Relaxed structures from a DFT study of the reaction Mo((CH3)3CN)2(N(CH3)2)2* → Mo((CH3)3CN)2(CH3NCH2)(N(CH3)2)* + H* on Mo(110) precovered with 9.1 O per nm²

They can include metastable forms and reference structures, such as a clean host or a free molecule. Learned potentials proposed many of the starting structures, and made any amorphous part.

A slab (Mo100O16), relaxed in rev-vdW-DF2 with the first 50 atoms held:
116
Lattice="13.6343 0 0 -4.5448 12.8545 0 0 0 25" pbc="T T F"
Mo 0 0 6
Mo 2.727 0 6
Mo 5.454 0 6
Mo 8.181 0 6
Mo 10.907 0 6
Mo -0.909 2.571 6
Mo 1.818 2.571 6
Mo 4.545 2.571 6
Mo 7.272 2.571 6
Mo 9.998 2.571 6
Mo -1.818 5.142 6
Mo 0.909 5.142 6
Mo 3.636 5.142 6
Mo 6.363 5.142 6
Mo 9.089 5.142 6
Mo -2.727 7.713 6
Mo 0 7.713 6
Mo 2.727 7.713 6
Mo 5.454 7.713 6
Mo 8.181 7.713 6
Mo -3.636 10.284 6
Mo -0.909 10.284 6
Mo 1.818 10.284 6
Mo 4.545 10.284 6
Mo 7.272 10.284 6
Mo 0.909 1.286 8.226
Mo 3.636 1.286 8.226
Mo 6.363 1.286 8.226
Mo 9.089 1.286 8.226
Mo 11.816 1.286 8.226
Mo 0 3.856 8.226
Mo 2.727 3.856 8.226
Mo 5.454 3.856 8.226
Mo 8.181 3.856 8.226
Mo 10.907 3.856 8.226
Mo -0.909 6.427 8.226
Mo 1.818 6.427 8.226
Mo 4.545 6.427 8.226
Mo 7.272 6.427 8.226
Mo 9.999 6.427 8.226
Mo -1.818 8.998 8.226
Mo 0.909 8.998 8.226
Mo 3.636 8.998 8.226
Mo 6.363 8.998 8.226
Mo 9.089 8.998 8.226
Mo -2.727 11.569 8.226
Mo 0 11.569 8.226
Mo 2.727 11.569 8.226
Mo 5.454 11.569 8.226
Mo 8.181 11.569 8.226
Mo 3.666 5.137 10.445
Mo 2.738 7.71 10.418
Mo 1.841 10.274 10.447
Mo 4.547 10.264 10.403
Mo -4.523 12.833 10.444
Mo 0.954 12.83 10.433
Mo 6.367 12.846 10.436
Mo 4.59 2.538 10.476
Mo -0.894 2.567 10.454
Mo 1.845 2.558 10.475
Mo 7.295 2.551 10.484
Mo 10.015 2.554 10.489
Mo -1.813 5.139 10.474
Mo 0.924 5.141 10.459
Mo 6.388 5.125 10.461
Mo 9.096 5.135 10.482
Mo -2.72 7.705 10.481
Mo 0.02 7.707 10.476
Mo 5.472 7.7 10.46
Mo 8.201 7.698 10.472
Mo -3.613 10.266 10.462
Mo -0.878 10.267 10.489
Mo 7.274 10.271 10.468
Mo -1.767 12.823 10.473
Mo 3.66 12.83 10.452
Mo 1.044 1.231 12.642
Mo 2.803 3.741 12.641
Mo 1.875 6.272 12.645
Mo 4.49 6.431 12.592
Mo 3.656 8.969 12.562
Mo 6.301 9.043 12.6
Mo 2.808 11.518 12.567
Mo 5.506 11.574 12.649
Mo 8.231 11.581 12.565
Mo 3.874 1.113 12.699
Mo 6.534 1.217 12.668
Mo 9.253 1.28 12.674
Mo 12.003 1.272 12.696
Mo 0.074 3.781 12.71
Mo 5.485 3.843 12.732
Mo 8.256 3.846 12.725
Mo 11.014 3.828 12.739
Mo -0.86 6.326 12.739
Mo 7.256 6.44 12.726
Mo 10.039 6.395 12.728
Mo 1.006 8.828 12.651
Mo -1.772 8.905 12.725
Mo 9.08 9 12.728
Mo -2.677 11.529 12.731
Mo 0.122 11.453 12.673
O 10.634 0.234 13.842
O 2.36 0.308 13.846
O 1.433 2.827 13.839
O 4.112 2.807 13.839
O -1.248 10.585 13.848
O 6.836 2.812 13.851
O 12.346 2.844 13.924
O 9.579 2.864 13.887
O 0.554 5.412 13.893
O 8.578 5.505 13.896
O 11.354 5.46 13.934
O 5.741 5.551 13.852
O -0.352 7.997 13.872
O 10.406 8.068 13.899
O 7.547 8.167 13.855
O 9.441 10.713 13.863
